Orthorhombic Ba8Cu5AuZn2 from first principles

Ba8Cu5AuZn2 was derived from Ba4Au3Zn (Pmm2; itself a constructed crystal) by replacing 83.3% of the Au by Cu in an ordered pattern.

Method
We optimised the atoms and lattice with plane-wave PBEsol in GPAW, keeping the symmetry. For comparison we relaxed it with the hybrid HSE06 (our DFT code), the machine-learned potential PET-OMAD-S and r2SCAN (our DFT code).

Computing times, on virtual CPUs of a shared AMD EPYC server
Method | k-points | One run
PBEsol (GPAW) | 5×5×5 | not given
r2SCAN (our DFT code) | 5×5×5 | 2.1 min on 2 CPUs
HSE06 (our DFT code) | 5×5×5 | 1.9 min on 16 CPUs
PET-OMAD-S | n/a | under 1 s on 1 CPU
One run is the wall time to compute the 16-atom cell from scratch, at fixed geometry with those k-points, plus any analysis of its bands, orbitals and charges, which differs between methods.

HSE06 tends to make a metal's bands too wide and its moments too large, so a GGA is often nearer to measurement. The density of states is a broadened average over interpolated bands, and can be 20% or more from the value at the Fermi level itself.

Structure
The crystal is orthorhombic (Fmm2). Its primitive cell in extended XYZ format, in Å:
16
Lattice="-4.5481 4.5162 0 -4.5481 -4.5162 0 4.5481 0 12.5185" pbc="T T T"
Zn -2.272 -2.258 1.138
Zn -2.276 2.258 1.138
Ba 0 -4.514 12.518
Ba 0 -0.002 12.518
Ba -4.548 -2.258 3.562
Ba -4.548 2.258 3.551
Ba 2.274 0 6.34
Ba -2.274 0 6.34
Ba -2.279 -2.258 9.72
Ba -2.269 2.258 9.72
Cu 0 -0.072 8.655
Cu -4.548 0.072 8.655
Cu 0 -2.258 7.441
Cu -6.822 0 2.355
Cu -2.274 0 2.355
Au 0 2.258 7.289

Properties
Property | PBEsol | HSE06 | PET-OMAD-S | r2SCAN
Formation energy (eV/atom) | −0.102 | −0.143 | −0.076 | −0.129
Volume per atom (Å³) | 32.14 | 35.97 | 31.02 | 34.73
Bulk modulus (GPa) | n/a | n/a | 22 | n/a
Density of states within 0.4 eV of E_F (states/eV per atom) | 0.77 | 0.63 | n/a | 0.75

It has no band gap in PBEsol. It has none in HSE06 either.

Stability
At 0 K, PET-OMAD-S finds no imaginary vibration in a supercell of 64 atoms.